Relaxed structures from a DFT study of S substituting for Ni at the metastable form of the coincidence interface of Si-terminated NiSi2(111) with O-terminated α-quartz SiO2(0001)

They can include metastable forms and reference structures, such as a clean host or a free molecule. Learned potentials proposed many of the starting structures, and made any amorphous part.

A periodic cell (Ni31SSi64), relaxed in r2SCAN:
96
Lattice="10.7722 0 0 0 10.7722 0 0 0 10.7722" pbc="T T T"
Ni 10.76 0.014 0.045
Ni 2.686 2.701 0.035
Ni 8.065 2.703 0.034
Ni 5.373 5.4 0.047
Ni 10.761 5.399 0.038
Ni 2.686 8.098 0.034
Ni 8.066 8.097 0.033
S 5.37 0.014 1.039
Si 1.308 1.36 1.398
Si 9.442 1.363 1.398
Si 1.331 4.059 1.386
Si 4.025 4.079 1.398
Si 6.723 4.081 1.398
Si 9.421 4.057 1.386
Si 1.33 6.741 1.385
Si 4.026 6.721 1.398
Si 6.724 6.718 1.396
Si 9.419 6.741 1.386
Si 1.307 9.438 1.397
Si 9.442 9.437 1.397
Si 3.85 1.538 1.609
Si 6.896 1.538 1.601
Si 3.85 9.26 1.606
Si 6.897 9.263 1.601
Ni 10.762 2.72 2.741
Ni 2.668 5.401 2.739
Ni 8.082 5.398 2.741
Ni 10.761 8.079 2.74
Ni 2.576 0.012 2.825
Ni 8.169 0.015 2.822
Ni 5.374 2.81 2.826
Ni 5.377 7.989 2.824
Si 1.295 1.378 4.13
Si 4.016 1.371 4.128
Si 6.732 1.373 4.126
Si 9.453 1.377 4.128
Si 1.328 4.06 4.084
Si 4.01 4.094 4.13
Si 6.738 4.092 4.131
Si 9.423 4.061 4.085
Si 1.328 6.739 4.085
Si 4.011 6.706 4.129
Si 6.738 6.706 4.13
Si 9.423 6.736 4.085
Si 1.294 9.42 4.13
Si 4.017 9.428 4.127
Si 6.733 9.428 4.126
Si 9.452 9.423 4.127
Ni 5.374 0.014 5.441
Ni 2.663 2.725 5.443
Ni 8.087 2.726 5.443
Ni 10.762 5.399 5.441
Ni 2.664 8.074 5.442
Ni 8.086 8.073 5.442
Ni 10.758 0.014 5.465
Ni 5.372 5.399 5.47
Si 1.32 1.371 6.775
Si 4.014 1.374 6.786
Si 6.736 1.373 6.785
Si 9.427 1.373 6.777
Si 1.33 4.061 6.793
Si 4.017 4.062 6.78
Si 6.731 4.065 6.779
Si 9.422 4.058 6.792
Si 1.331 6.737 6.791
Si 4.017 6.737 6.78
Si 6.731 6.733 6.778
Si 9.421 6.74 6.792
Si 1.32 9.428 6.774
Si 4.015 9.423 6.785
Si 6.736 9.426 6.784
Si 9.427 9.427 6.776
Ni 2.64 0.013 8.066
Ni 8.107 0.013 8.069
Ni 5.376 2.738 8.076
Ni 10.763 2.713 8.132
Ni 2.678 5.4 8.133
Ni 8.073 5.398 8.132
Ni 5.377 8.059 8.074
Ni 10.762 8.085 8.13
Si 4.073 1.304 9.451
Si 6.675 1.307 9.455
Si 1.342 1.355 9.459
Si 9.41 1.355 9.459
Si 4.034 4.048 9.462
Si 6.717 4.047 9.461
Si 1.338 4.051 9.473
Si 9.413 4.052 9.473
Si 1.338 6.748 9.473
Si 9.414 6.746 9.472
Si 4.033 6.751 9.46
Si 6.717 6.752 9.461
Si 1.34 9.443 9.458
Si 9.41 9.444 9.458
Si 4.077 9.496 9.453
Si 6.673 9.491 9.453

A periodic cell (Ni31SSi64), relaxed in r2SCAN:
96
Lattice="10.7722 0 0 0 10.7722 0 0 0 10.7722" pbc="T T T"
Ni 10.762 0.025 0.004
Ni 2.648 2.773 0.003
Ni 8.102 2.768 0.004
Ni 5.378 5.402 0.005
Ni 10.76 5.375 0.005
Ni 2.58 8.019 0.004
Ni 8.17 8.021 0.004
Si 1.341 1.385 1.346
Si 4.084 1.395 1.301
Si 6.668 1.387 1.302
Si 9.412 1.385 1.347
Si 1.326 4.068 1.361
Si 4.015 4.058 1.364
Si 6.738 4.06 1.365
Si 9.425 4.064 1.361
Si 1.297 6.714 1.367
Si 4.018 6.72 1.362
Si 6.735 6.719 1.363
Si 9.455 6.717 1.369
Si 1.311 9.449 1.353
Si 9.442 9.447 1.353
Si 3.851 9.243 1.527
Si 6.898 9.246 1.526
Ni 2.686 0.042 2.694
Ni 8.068 0.04 2.696
Ni 10.762 2.716 2.703
Ni 5.376 2.778 2.736
Ni 2.665 5.402 2.715
Ni 8.088 5.402 2.716
Ni 10.764 8.106 2.71
Ni 5.377 8.022 2.798
Si 1.339 1.376 4.042
Si 4.035 1.387 4.039
Si 6.719 1.387 4.038
Si 9.416 1.373 4.042
Si 1.33 4.054 4.049
Si 9.423 4.056 4.049
Si 1.333 9.459 4.049
Si 9.422 9.461 4.048
Si 4.02 4.072 4.056
Si 6.735 4.068 4.056
Si 4.013 6.716 4.08
Si 6.742 6.719 4.081
Si 1.33 6.761 4.05
Si 9.425 6.76 4.051
Si 4.027 9.45 4.07
Si 6.726 9.447 4.07
Ni 5.377 0.028 5.389
Ni 10.765 0.036 5.391
Ni 2.678 2.719 5.39
Ni 8.077 2.716 5.389
Ni 5.378 5.379 5.388
Ni 10.763 5.406 5.39
Ni 2.67 8.105 5.389
Ni 8.085 8.105 5.39
Si 1.341 1.374 6.739
Si 4.035 1.387 6.74
Si 6.718 1.387 6.74
Si 9.417 1.376 6.737
Si 1.331 4.058 6.731
Si 4.019 4.071 6.723
Si 6.735 4.069 6.722
Si 9.424 4.053 6.729
Si 4.014 6.718 6.697
Si 6.743 6.715 6.697
Si 1.329 6.761 6.729
Si 9.424 6.761 6.729
Si 4.03 9.447 6.708
Si 1.333 9.46 6.732
Si 6.726 9.45 6.708
Si 9.422 9.459 6.73
Ni 5.375 2.779 8.042
Ni 5.38 8.02 7.979
Ni 2.689 0.04 8.087
Ni 8.068 0.042 8.083
Ni 10.764 2.717 8.077
Ni 2.666 5.404 8.065
Ni 8.089 5.4 8.064
Ni 10.762 8.105 8.07
Si 6.901 9.244 9.249
Si 3.852 9.238 9.251
Si 1.342 1.385 9.434
Si 9.413 1.385 9.432
Si 1.326 4.068 9.419
Si 4.016 4.061 9.416
Si 6.737 4.058 9.414
Si 9.427 4.067 9.42
Si 1.295 6.716 9.413
Si 4.021 6.718 9.418
Si 6.736 6.719 9.417
Si 9.454 6.714 9.412
Si 1.311 9.447 9.428
Si 9.442 9.449 9.426
Si 4.086 1.395 9.48
Si 6.669 1.394 9.476
S 5.373 9.813 10.771

A periodic cell (Ni31SSi64), relaxed in r2SCAN:
96
Lattice="10.7722 0 0 0 10.7722 0 0 0 10.7722" pbc="T T T"
Ni 0.003 0.014 0.015
S 6.362 0.013 0.01
Ni 2.636 2.738 0.015
Ni 8.158 2.807 0.015
Ni 0.029 5.398 0.013
Ni 5.381 5.398 0.014
Ni 8.157 7.99 0.017
Ni 2.634 8.056 0.016
Si 4.016 1.305 1.314
Si 4.014 9.491 1.312
Si 1.347 1.372 1.377
Si 9.46 1.372 1.374
Si 4.021 4.045 1.356
Si 1.34 4.063 1.371
Si 6.731 4.079 1.365
Si 9.463 4.09 1.378
Si 1.339 6.732 1.372
Si 6.73 6.717 1.364
Si 9.462 6.706 1.378
Si 4.022 6.751 1.357
Si 1.346 9.424 1.375
Si 9.46 9.427 1.373
Si 6.934 1.536 1.537
Si 6.933 9.263 1.537
Ni 2.629 0.011 2.747
Ni 0.004 2.726 2.727
Ni 5.365 2.702 2.707
Ni 2.691 5.397 2.713
Ni 8.074 5.398 2.722
Ni 0.003 8.072 2.726
Ni 5.365 8.095 2.706
Ni 8.156 0.013 2.809
Si 4.019 1.353 4.049
Si 4.018 9.443 4.05
Si 1.337 1.371 4.066
Si 6.73 1.362 4.082
Si 9.461 1.377 4.092
Si 1.353 4.057 4.061
Si 4.032 4.05 4.053
Si 6.72 4.055 4.059
Si 9.417 4.061 4.063
Si 1.352 6.738 4.06
Si 4.032 6.745 4.053
Si 6.719 6.74 4.059
Si 9.417 6.735 4.062
Si 1.336 9.426 4.067
Si 6.729 9.436 4.082
Si 9.461 9.421 4.092
Ni 0.027 0.013 5.398
Ni 5.378 0.012 5.4
Ni 2.69 2.71 5.402
Ni 8.074 2.719 5.403
Ni 0.001 5.398 5.401
Ni 5.369 5.397 5.4
Ni 2.689 8.084 5.401
Ni 8.074 8.077 5.401
Si 1.336 1.369 6.734
Si 6.729 1.359 6.719
Si 9.463 1.376 6.708
Si 1.353 4.059 6.742
Si 6.719 4.057 6.743
Si 9.417 4.058 6.741
Si 1.351 6.737 6.743
Si 4.032 6.746 6.749
Si 6.718 6.738 6.742
Si 9.418 6.738 6.741
Si 1.335 9.427 6.732
Si 6.729 9.437 6.719
Si 9.461 9.42 6.708
Si 4.02 1.354 6.753
Si 4.032 4.048 6.75
Si 4.019 9.441 6.751
Ni 8.157 0.012 7.99
Ni 2.627 0.01 8.052
Ni 0.004 2.723 8.076
Ni 5.365 2.7 8.097
Ni 2.69 5.397 8.089
Ni 8.073 5.399 8.081
Ni 0.003 8.073 8.076
Ni 5.365 8.094 8.095
Si 6.939 1.538 9.263
Si 6.936 9.258 9.261
Si 1.348 1.372 9.425
Si 9.46 1.37 9.428
Si 4.021 4.048 9.446
Si 1.34 4.061 9.431
Si 6.73 4.077 9.438
Si 9.463 4.091 9.423
Si 1.339 6.736 9.43
Si 4.021 6.749 9.445
Si 6.73 6.72 9.439
Si 9.461 6.706 9.424
Si 1.347 9.423 9.427
Si 9.46 9.427 9.429
Si 4.013 1.3 9.489
Si 4.014 9.494 9.49

A periodic cell (Ni31SSi64), relaxed in r2SCAN:
96
Lattice="10.7722 0 0 0 10.7722 0 0 0 10.7722" pbc="T T T"
S 4.381 0.055 0.089
Ni 10.744 0.053 0.085
Ni 2.589 2.85 0.083
Ni 8.112 2.782 0.085
Ni 5.366 5.441 0.086
Ni 10.716 5.441 0.087
Ni 2.588 8.032 0.086
Ni 8.111 8.102 0.086
Si 6.734 1.345 1.384
Si 1.287 1.412 1.443
Si 9.401 1.416 1.446
Si 1.285 4.134 1.449
Si 4.016 4.119 1.434
Si 6.725 4.091 1.428
Si 9.407 4.104 1.443
Si 1.284 6.748 1.45
Si 4.017 6.762 1.435
Si 6.725 6.791 1.427
Si 9.407 6.778 1.443
Si 1.287 9.469 1.445
Si 6.734 9.539 1.385
Si 9.399 9.467 1.448
Si 3.81 1.58 1.611
Si 3.807 9.303 1.609
Ni 8.12 0.056 2.821
Ni 5.382 2.744 2.776
Ni 10.743 2.765 2.797
Ni 2.675 5.441 2.792
Ni 8.055 5.442 2.784
Ni 5.381 8.14 2.774
Ni 10.743 8.116 2.797
Ni 2.589 0.055 2.883
Si 6.727 1.398 4.122
Si 9.411 1.412 4.14
Si 1.329 4.101 4.132
Si 4.029 4.1 4.131
Si 6.714 4.093 4.124
Si 9.395 4.103 4.13
Si 1.33 6.78 4.133
Si 4.028 6.782 4.129
Si 6.714 6.791 4.123
Si 9.394 6.78 4.131
Si 6.727 9.485 4.12
Si 9.41 9.47 4.139
Si 1.285 1.419 4.166
Si 4.018 1.402 4.154
Si 1.284 9.463 4.165
Si 4.017 9.48 4.153
Ni 5.369 0.054 5.473
Ni 10.719 0.054 5.474
Ni 2.673 2.762 5.472
Ni 8.057 2.756 5.472
Ni 5.376 5.442 5.473
Ni 10.745 5.441 5.472
Ni 2.673 8.12 5.47
Ni 8.056 8.129 5.471
Si 1.285 1.419 6.781
Si 4.017 1.403 6.791
Si 6.728 1.396 6.823
Si 9.41 1.414 6.806
Si 1.329 4.104 6.811
Si 4.028 4.098 6.814
Si 6.714 4.095 6.82
Si 9.394 4.101 6.813
Si 1.329 6.778 6.81
Si 4.027 6.785 6.814
Si 6.714 6.789 6.82
Si 9.394 6.782 6.811
Si 1.285 9.462 6.78
Si 4.016 9.477 6.791
Si 6.727 9.486 6.824
Si 9.409 9.468 6.806
Ni 2.59 0.054 8.063
Ni 8.118 0.056 8.126
Ni 10.743 2.767 8.147
Ni 10.742 8.114 8.146
Ni 5.382 2.743 8.168
Ni 2.673 5.441 8.151
Ni 8.055 5.442 8.16
Ni 5.382 8.138 8.168
Si 3.813 1.576 9.335
Si 3.812 9.304 9.336
Si 1.287 1.412 9.5
Si 9.401 1.415 9.498
Si 1.284 4.134 9.495
Si 4.017 4.122 9.509
Si 6.725 4.088 9.516
Si 9.407 4.107 9.501
Si 1.284 6.748 9.495
Si 4.015 6.76 9.508
Si 6.725 6.794 9.517
Si 9.407 6.776 9.502
Si 1.287 9.467 9.499
Si 9.4 9.467 9.495
Si 6.734 1.348 9.56
Si 6.731 9.534 9.559

A periodic cell (Ni36O48SSi94), relaxed in r2SCAN with the first 33 atoms held:
179
Lattice="9.52 3.2978 0 -7.616 6.5957 0 -0.1649 -0.3403 27.5244" pbc="T T T"
Si -4.725 6.438 22.574
Si 0.007 7.894 22.567
Si -1.216 3.281 22.749
Si 3.422 4.505 22.912
O 3.299 1.285 23.177
O 0.062 6.481 23.345
O -1.65 4.631 23.546
O 7.673 2.518 23.643
O -0.281 2.346 23.702
O 2.869 5.795 23.733
O -5.008 5.403 23.787
O 3.897 3.492 24.135
Si -0.904 5.771 24.498
Si 3.814 1.872 24.638
Si 0.181 2.374 25.287
Si 2.185 5.782 25.254
Si 0.182 8.958 25.283
Si -5.48 5.61 25.359
Si 5.989 5.664 25.499
Ni -1.783 7.681 25.869
Ni 2.107 1.283 26.104
Ni 4.049 4.513 26.11
Ni 0.314 4.602 26.08
Ni -1.708 1.211 26.214
Ni 2.094 7.889 26.163
Ni -3.618 4.494 26.277
Si 0.221 0.179 26.719
Si 5.904 3.304 26.705
Si 3.986 6.716 26.737
Si 2.149 3.438 26.804
Si -1.619 3.474 26.782
Si -3.626 6.698 26.785
Si 0.19 6.78 26.765
Si -1.533 8.108 0.691
Si 2.318 1.56 0.826
Si 4.216 4.786 0.814
Si 0.441 4.854 0.814
Si -1.488 1.547 0.892
Si -3.35 4.867 0.93
Si 2.305 8.148 0.864
Ni 6.132 3.693 1.611
Ni 4.237 6.999 1.602
Ni 0.383 7.052 1.645
Ni 0.418 0.454 1.667
Ni -1.443 3.741 1.676
Ni 2.326 3.737 1.696
Ni -3.395 7.054 1.684
Si 0.435 2.633 2.422
Si 4.23 2.635 2.4
Si -5.299 5.92 2.365
Si -1.484 5.942 2.41
Si 2.304 5.947 2.359
Si 6.152 5.912 2.361
Si 0.421 9.231 2.387
Si 6.148 3.7 3.93
Si 0.408 7.015 3.947
Si 4.235 6.997 3.924
Si 0.429 0.42 3.97
Si -1.456 3.713 3.969
Si 2.338 3.709 3.979
Si -3.372 7.014 3.972
Ni 4.255 2.611 4.743
Ni -5.281 5.888 4.708
Ni 2.314 5.925 4.695
Ni 6.157 5.902 4.697
Ni 0.436 9.203 4.737
Ni 0.435 2.609 4.775
Ni -1.475 5.896 4.766
Si 4.234 4.82 5.44
Si -1.473 1.498 5.511
Si 2.35 1.492 5.481
Si -3.382 4.791 5.506
Si 0.441 4.812 5.522
Si -1.464 8.096 5.509
Si 2.34 8.098 5.506
Si 2.338 5.9 7.038
Si 6.157 5.88 7.039
Si 0.44 2.575 7.096
Si 4.268 2.576 7.059
Si -5.262 5.877 7.057
Si -1.458 5.871 7.095
Si 0.458 9.152 7.075
Ni 4.235 4.799 7.712
Ni -1.476 1.445 7.835
Ni 2.364 1.472 7.775
Ni -3.378 4.774 7.845
Ni -1.449 8.055 7.823
Ni 2.377 8.07 7.843
Ni 0.465 4.791 7.856
Si 0.465 0.366 8.617
Si -1.458 3.664 8.553
Si 2.38 3.665 8.594
Si 6.106 3.668 8.586
Si -3.356 6.977 8.641
Si 4.261 6.958 8.643
Si 0.473 7 8.658
Si 4.244 4.798 10.045
Si 2.356 1.413 10.126
Si -1.432 1.415 10.185
Si -3.374 4.763 10.244
Si 0.491 4.778 10.218
Si -1.383 8.052 10.213
Si 2.437 8.087 10.272
Ni -1.437 3.654 10.783
Ni 6.119 3.689 10.821
Ni 0.507 0.365 10.893
Ni 2.391 3.647 10.862
Ni -3.35 6.922 10.913
Ni 4.299 6.918 10.94
Ni 0.543 7.017 10.929
Si 0.488 2.566 11.621
Si -1.371 5.897 11.635
Si 2.28 5.848 11.733
Si 6.238 5.825 11.689
Si 8.024 2.704 11.789
S 3.993 2.382 11.932
Si -5.204 5.785 11.883
Ni 4.166 5.043 12.549
Si -1.325 3.051 13.066
Si 4.126 7.126 13.54
Si 8.026 4.088 13.803
Si -0.967 5.26 13.864
Si 3.794 3.236 13.967
O 2.835 7.684 14.406
O 2.298 3.114 14.642
O 0.516 5.125 14.558
O -0.215 0.232 14.653
O -4.213 3.491 14.661
O 4.681 2.111 14.772
O 6.762 4.366 14.835
O -1.832 6.244 14.797
Si 2.13 8.756 15.405
Si 1.296 4.049 15.507
Si 5.988 5.608 15.574
Si -2.617 7.38 15.635
O 0.767 8.122 16.005
O -3.953 6.637 16.133
O 0.208 3.078 16.23
O 4.835 4.864 16.43
O -2.44 3.106 16.468
O 2.183 4.868 16.592
O -6.406 5.843 16.616
O -1.706 7.833 16.887
Si -1.04 3.236 17.267
Si -4.979 6.182 17.281
Si -0.186 8.181 17.31
Si 3.569 4.711 17.427
O -0.863 4.699 17.919
O 7.456 3.035 18.016
O 3.595 3.248 18.112
O -4.475 4.851 18.071
O 2.471 0.817 18.302
O 0.324 7.055 18.345
O -1.031 2.116 18.42
O 3.674 5.878 18.521
Si -0.299 5.734 19.028
Si 3.047 2.087 19.105
Si 7.893 4.101 19.15
Si 4.314 7.206 19.177
O 3.108 8.058 19.797
O 1.78 2.635 19.936
O 0.906 5.106 19.909
O -1.588 6.152 19.893
O 4.28 1.614 20.038
O -0.451 0.22 20.068
O 6.599 4.452 20.067
O -4.148 3.451 20.311
Si 1.138 3.799 20.843
Si -2.45 7.117 20.843
Si 2.324 9.003 20.829
Si 5.896 5.454 21.133
O -0.34 3.47 21.402
O -3.457 6.1 21.623
O 1.307 8.038 21.634
O -6.106 6.488 21.73
O -1.403 7.959 21.759
O 4.636 4.77 21.89
O 2.154 3.992 22.073
O -2.582 2.565 22.288

A periodic cell (Ni36O48SSi94), relaxed in r2SCAN with the first 33 atoms held:
179
Lattice="9.52 3.2978 0 -7.616 6.5957 0 -0.1649 -0.3403 27.5244" pbc="T T T"
Si -4.725 6.438 22.574
Si 0.007 7.894 22.567
Si -1.216 3.281 22.749
Si 3.422 4.505 22.912
O 3.299 1.285 23.177
O 0.062 6.481 23.345
O -1.65 4.631 23.546
O 7.673 2.518 23.643
O -0.281 2.346 23.702
O 2.869 5.795 23.733
O -5.008 5.403 23.787
O 3.897 3.492 24.135
Si -0.904 5.771 24.498
Si 3.814 1.872 24.638
Si 0.181 2.374 25.287
Si 2.185 5.782 25.254
Si 0.182 8.958 25.283
Si -5.48 5.61 25.359
Si 5.989 5.664 25.499
Ni -1.783 7.681 25.869
Ni 2.107 1.283 26.104
Ni 4.049 4.513 26.11
Ni 0.314 4.602 26.08
Ni -1.708 1.211 26.214
Ni 2.094 7.889 26.163
Ni -3.618 4.494 26.277
Si 0.221 0.179 26.719
Si 5.904 3.304 26.705
Si 3.986 6.716 26.737
Si 2.149 3.438 26.804
Si -1.619 3.474 26.782
Si -3.626 6.698 26.785
Si 0.19 6.78 26.765
Si -1.556 8.124 0.689
Si 2.286 1.583 0.826
Si 4.189 4.808 0.813
Si 0.411 4.878 0.815
Si -1.528 1.571 0.89
Si -3.385 4.892 0.932
Si 2.277 8.169 0.863
Ni 6.095 3.712 1.605
Ni 4.203 7.023 1.602
Ni 0.354 7.078 1.645
Ni 0.375 0.48 1.654
Ni -1.481 3.766 1.68
Ni 2.291 3.765 1.686
Ni -3.434 7.086 1.677
Si 0.399 2.661 2.41
Si 4.19 2.666 2.399
Si 6.11 5.933 2.357
Si -5.343 5.951 2.352
Si -1.526 5.976 2.395
Si 2.268 5.972 2.36
Si 0.381 9.258 2.386
Si 6.085 3.74 3.922
Si 4.172 7.041 3.925
Si 0.352 7.061 3.947
Si 0.36 0.467 3.96
Si -1.521 3.759 3.969
Si 2.28 3.755 3.97
Si -3.441 7.068 3.963
Ni 4.188 2.666 4.74
Ni -5.361 5.944 4.683
Ni 6.084 5.939 4.694
Ni -1.547 5.957 4.732
Ni 2.253 5.962 4.703
Ni 0.364 9.251 4.739
Ni 0.38 2.656 4.757
Si 2.291 1.54 5.493
Si -1.536 1.556 5.491
Si -3.458 4.851 5.472
Si 0.355 4.866 5.497
Si 4.164 4.864 5.465
Si -1.542 8.148 5.522
Si 2.268 8.149 5.495
Si -5.362 5.942 7.037
Si 6.067 5.94 7.032
Si 2.246 5.955 7.041
Si 0.372 2.647 7.071
Si 4.183 2.655 7.064
Si -1.565 5.971 7.064
Si 0.362 9.237 7.075
Ni 2.302 1.535 7.794
Ni -1.541 1.552 7.804
Ni -3.473 4.846 7.771
Ni 0.347 4.866 7.804
Ni 4.148 4.868 7.764
Ni -1.55 8.148 7.846
Ni 2.258 8.127 7.809
Si 0.381 0.453 8.567
Si -1.569 3.758 8.552
Si 2.249 3.755 8.562
Si 6.056 3.761 8.579
Si 4.157 7.029 8.626
Si 0.34 7.076 8.646
Si -3.435 7.054 8.826
Si 4.129 4.788 10.1
Si -3.515 4.874 10.103
Si -1.545 1.557 10.155
Si 2.342 1.603 10.165
Si 0.316 4.896 10.164
Si 2.197 8.161 10.219
Si -1.675 8.212 10.293
Ni 0.419 0.487 10.812
Ni -1.639 3.818 10.825
Ni 2.188 3.818 10.816
Ni 6.06 3.843 10.819
Ni 0.272 7.131 10.932
Ni 4.141 7.063 10.928
Ni 4.076 2.315 11.547
Si -5.248 6.024 11.461
Si 0.353 2.68 11.608
Si 2.138 5.978 11.622
Si 7.944 2.794 11.717
Si 6.063 5.934 11.735
Si -1.505 5.964 11.762
Ni 4.015 4.899 12.44
S -3.558 6.945 12.574
Si -1.443 3.08 13.101
Si 3.767 2.962 13.678
Si 8.078 4.033 13.761
Si -0.879 5.25 13.942
Si 3.949 6.345 14.007
O 2.941 7.552 14.428
O -0.118 0.112 14.513
O 2.31 2.933 14.461
O 0.624 5.021 14.576
O 4.747 2.158 14.745
O 6.888 4.192 14.903
O -1.608 6.296 14.937
O 5.228 6.447 15.006
Si 1.492 3.936 15.433
Si 2.232 8.701 15.364
Si -2.494 7.452 15.649
Si 6.2 5.376 15.783
O 0.898 8.095 16.044
O -3.798 6.682 16.197
O 2.595 4.782 16.297
O -2.164 3.009 16.417
O 0.496 3.056 16.373
O -6.267 5.865 16.506
O 5.236 4.638 16.839
O -1.615 8.004 16.886
Si -0.832 3.236 17.306
Si -4.888 6.19 17.267
Si -0.083 8.241 17.326
Si 3.74 4.639 17.458
O -0.767 4.743 17.871
O 7.64 3.11 17.993
O -4.439 4.843 18.064
O 3.523 3.238 18.201
O 2.462 0.789 18.31
O 3.634 5.91 18.436
O 0.343 7.107 18.394
O -0.91 2.186 18.521
Si -0.262 5.755 19.032
Si 4.292 7.209 19.144
Si 3.015 2.04 19.155
Si 7.958 4.157 19.182
O 3.084 8.078 19.747
O 0.937 5.087 19.896
O -1.573 6.123 19.89
O 1.75 2.569 19.998
O 6.609 4.488 20.028
O 4.272 1.57 20.052
O -0.459 0.248 20.16
O -4.206 3.436 20.302
Si -2.438 7.085 20.848
Si 2.326 8.988 20.834
Si 1.136 3.787 20.852
Si 5.888 5.457 21.121
O -0.346 3.493 21.406
O -3.443 6.08 21.644
O 1.32 8.013 21.641
O -6.088 6.464 21.718
O -1.392 7.951 21.742
O 4.642 4.753 21.887
O 2.155 3.994 22.074
O -2.584 2.576 22.268

A periodic cell (Ni36O48SSi94), relaxed in r2SCAN with the first 33 atoms held:
179
Lattice="9.52 3.2978 0 -7.616 6.5957 0 -0.1649 -0.3403 27.5244" pbc="T T T"
Si -4.725 6.438 22.574
Si 0.007 7.894 22.567
Si -1.216 3.281 22.749
Si 3.422 4.505 22.912
O 3.299 1.285 23.177
O 0.062 6.481 23.345
O -1.65 4.631 23.546
O 7.673 2.518 23.643
O -0.281 2.346 23.702
O 2.869 5.795 23.733
O -5.008 5.403 23.787
O 3.897 3.492 24.135
Si -0.904 5.771 24.498
Si 3.814 1.872 24.638
Si 0.181 2.374 25.287
Si 2.185 5.782 25.254
Si 0.182 8.958 25.283
Si -5.48 5.61 25.359
Si 5.989 5.664 25.499
Ni -1.783 7.681 25.869
Ni 2.107 1.283 26.104
Ni 4.049 4.513 26.11
Ni 0.314 4.602 26.08
Ni -1.708 1.211 26.214
Ni 2.094 7.889 26.163
Ni -3.618 4.494 26.277
Si 0.221 0.179 26.719
Si 5.904 3.304 26.705
Si 3.986 6.716 26.737
Si 2.149 3.438 26.804
Si -1.619 3.474 26.782
Si -3.626 6.698 26.785
Si 0.19 6.78 26.765
Si -1.527 8.148 0.682
Si 2.322 1.614 0.824
Si 4.226 4.837 0.812
Si 0.449 4.908 0.815
Si -1.482 1.61 0.892
Si -3.347 4.931 0.93
Si 2.313 8.206 0.863
Ni 6.142 3.74 1.596
Ni 0.392 7.113 1.641
Ni 4.243 7.061 1.601
Ni 0.421 0.52 1.665
Ni -1.439 3.811 1.679
Ni 2.338 3.8 1.691
Ni -3.391 7.125 1.68
Si 6.156 5.965 2.341
Si 0.445 2.707 2.414
Si 4.24 2.705 2.409
Si -5.293 5.991 2.359
Si -1.478 6.02 2.404
Si 2.311 6.013 2.36
Si 0.431 9.295 2.388
Si 6.167 3.786 3.914
Si 0.425 7.128 3.941
Si 4.25 7.101 3.922
Si 0.444 0.535 3.968
Si -1.447 3.829 3.968
Si 2.357 3.821 3.973
Si -3.362 7.136 3.966
Ni -5.264 6.008 4.697
Ni 2.325 6.036 4.694
Ni 6.17 5.981 4.657
Ni 0.462 9.315 4.744
Ni 0.454 2.737 4.76
Ni 4.271 2.735 4.759
Ni -1.467 6.032 4.752
Si -1.45 1.624 5.497
Si 2.364 1.616 5.48
Si -3.366 4.884 5.46
Si 0.445 4.945 5.515
Si 4.245 4.95 5.465
Si -1.441 8.233 5.527
Si 2.369 8.217 5.512
Si -5.236 6.035 7.046
Si 6.191 6.008 7.004
Si 2.336 6.069 7.039
Si 0.469 2.759 7.081
Si 4.298 2.759 7.078
Si -1.453 6.072 7.082
Si 0.492 9.324 7.085
Ni -3.352 4.884 7.74
Ni 4.249 4.995 7.74
Ni -1.408 1.627 7.804
Ni 2.394 1.662 7.774
Ni 0.437 4.981 7.834
Ni 2.41 8.239 7.83
Ni -1.416 8.273 7.86
Si -3.322 7.102 8.545
Si 0.522 0.553 8.618
Si -1.457 3.847 8.579
Si 2.364 3.866 8.565
Si 6.158 3.888 8.601
Si 0.482 7.208 8.661
Si 4.271 7.175 8.865
Si 4.194 4.946 10.037
Si 2.535 1.735 10.127
Si -1.358 1.632 10.153
Si -3.393 4.902 10.151
Si 0.39 5.08 10.211
Si 2.471 8.297 10.252
Si -1.496 8.404 10.417
Ni -1.457 3.832 10.828
Ni 2.244 3.999 10.828
Ni 6.15 4.089 10.835
Ni -3.257 7.035 10.756
Ni 0.619 0.579 10.883
Ni 0.496 7.325 10.915
Ni 4.199 2.771 11.486
Si 0.491 2.767 11.595
Si 2.341 6.16 11.601
Si 8.042 2.949 11.707
Si -1.334 6.103 11.71
Si -3.368 2.957 11.806
Si -5.114 6.947 12.217
Ni 4.205 5.204 12.256
Si -1.306 3.084 13.118
S -4.237 5.199 13.216
Si 3.376 2.22 13.492
Si 8.028 4.085 13.791
Si 4.035 6.837 13.808
Si -0.829 5.233 13.909
O 2.705 7.562 14.437
O 4.556 1.636 14.481
O 2.303 2.947 14.492
O 0.702 5.075 14.499
O -0.214 0.178 14.617
O 6.715 4.145 14.785
O 4.936 6.237 15.034
O -1.649 6.023 15.05
Si 1.454 3.957 15.421
Si 2.073 8.7 15.405
Si -2.617 7.181 15.627
Si 6.018 5.268 15.742
O 0.694 8.12 15.998
O 0.342 3.091 16.25
O -3.918 6.475 16.244
O -2.319 2.91 16.333
O 2.485 4.733 16.404
O -6.432 5.784 16.591
O -1.8 7.933 16.802
O 5.16 4.479 16.853
Si -0.976 3.145 17.212
Si -5.015 6.028 17.318
Si -0.273 8.146 17.287
Si 3.671 4.498 17.491
O -0.968 4.598 17.906
O -4.552 4.646 18.031
O 7.44 2.952 18.069
O 3.432 3.054 18.147
O 0.208 6.948 18.257
O -0.971 2.016 18.361
O -5.2 7.199 18.408
O 3.629 5.69 18.576
Si -0.345 5.625 18.989
Si 7.917 4.048 19.147
Si 2.975 1.905 19.172
Si 4.253 7.051 19.182
O 0.907 4.972 19.791
O 3.062 7.937 19.789
O -1.567 6.051 19.943
O 4.272 1.501 20.046
O 1.744 2.469 20.048
O -0.424 0.169 20.06
O 6.648 4.442 20.082
O -4.181 3.389 20.322
Si 1.138 3.74 20.828
Si 2.34 8.942 20.812
Si -2.428 7.044 20.864
Si 5.911 5.418 21.146
O -0.344 3.478 21.407
O -3.427 6.056 21.683
O -6.071 6.436 21.684
O -1.391 7.941 21.74
O 1.32 8.017 21.655
O 4.663 4.722 21.913
O 2.162 4.027 22.037
O -2.582 2.561 22.302
